Relaxed structures from a DFT study of these cases:
- butanethiol adsorbed on Ge(100)-(2×1), with one H on each dimer atom
- the reaction BuSH → SBu* + H* (by S-H scission; BuSH = butanethiol) on Ge(100)-(2×1), with one H on each dimer atom
- the reaction Ge-H* + BuSH → Ge-SBu* + H2 (BuSH = butanethiol) on Ge(100)-(2×1), with one H on each dimer atom

They can include metastable forms and reference structures, such as a clean host or a free molecule. Learned potentials proposed many of the starting structures, and made any amorphous part.

A slab (C4Ge56H32S), relaxed in r2SCAN+rVV10 with the first 32 atoms held:
93
Lattice="11.3135 0 0 0 11.3135 0 0 0 32.5" pbc="T T F"
H 3.677 0.848 6.007
H 9.331 0.846 6
H 4.808 1.98 6.007
H 10.467 1.982 6
H 0.846 3.674 6
H 6.505 3.677 6.007
H 1.982 4.811 6
H 7.637 4.808 6.007
H 3.674 6.503 6
H 9.334 6.505 6.007
H 4.811 7.639 6
H 10.465 7.637 6.007
H 0.848 9.334 6.007
H 6.503 9.331 6
H 1.98 10.465 6.007
H 7.639 10.467 6
Ge 2.828 0 6.937
Ge 8.485 0 6.937
Ge 0 2.828 6.937
Ge 5.657 2.828 6.937
Ge 2.828 5.657 6.937
Ge 8.485 5.657 6.937
Ge 0 8.485 6.937
Ge 5.657 8.485 6.937
Ge 1.414 1.414 8.352
Ge 7.071 1.414 8.352
Ge 4.243 4.243 8.352
Ge 9.899 4.243 8.352
Ge 1.414 7.071 8.352
Ge 7.071 7.071 8.352
Ge 4.243 9.899 8.352
Ge 9.899 9.899 8.352
Ge 11.293 0.023 9.756
Ge 8.508 2.807 9.756
Ge 2.805 2.851 9.759
Ge 0.021 5.635 9.76
Ge 5.635 5.677 9.756
Ge 2.849 8.465 9.757
Ge 8.464 8.505 9.759
Ge 5.678 11.291 9.76
Ge 4.24 1.413 11.086
Ge 7.072 4.242 11.081
Ge 9.9 7.07 11.089
Ge 1.416 9.903 11.084
Ge 9.905 1.42 11.249
Ge 4.237 7.066 11.247
Ge 1.412 4.241 11.257
Ge 7.072 9.898 11.253
Ge 5.657 2.829 12.442
Ge 8.485 5.652 12.449
Ge 0.003 8.488 12.445
Ge 2.825 0.004 12.455
Ge 8.496 0.004 12.701
Ge 0 2.829 12.723
Ge 2.825 5.656 12.714
Ge 5.652 8.475 12.701
Ge 1.493 1.335 14.027
Ge 7.003 1.497 13.986
Ge 4.329 4.166 14.004
Ge 9.813 4.324 14.018
Ge 7.143 6.985 13.996
Ge 1.33 7.156 14.006
Ge 9.987 9.828 13.997
Ge 4.16 9.963 13.993
Ge 5.171 0.486 15.238
Ge 8.996 7.975 15.242
Ge 3.422 2.254 15.256
Ge 7.944 3.355 15.268
Ge 6.187 5.126 15.27
Ge 10.758 6.216 15.252
Ge 2.298 9.015 15.269
Ge 0.531 10.78 15.278
H 1.221 3.921 16.634
H 5.532 0.132 16.69
H 8.303 2.958 16.708
H 5.806 5.509 16.709
H 11.102 5.888 16.712
H 8.627 8.345 16.689
H 2.682 8.632 16.709
H 0.145 11.144 16.721
H 2.622 4.964 16.907
C 2.042 4.135 17.323
S 3.122 2.659 17.417
H 11.036 2.559 17.56
H 10.15 3.928 18.239
C 10.739 3.043 18.494
H 0.939 5.417 18.608
C 1.515 4.489 18.707
H 10.084 2.349 19.022
C 0.635 3.415 19.344
H 2.36 4.714 19.364
H 1.234 2.521 19.539
H 0.299 3.782 20.317
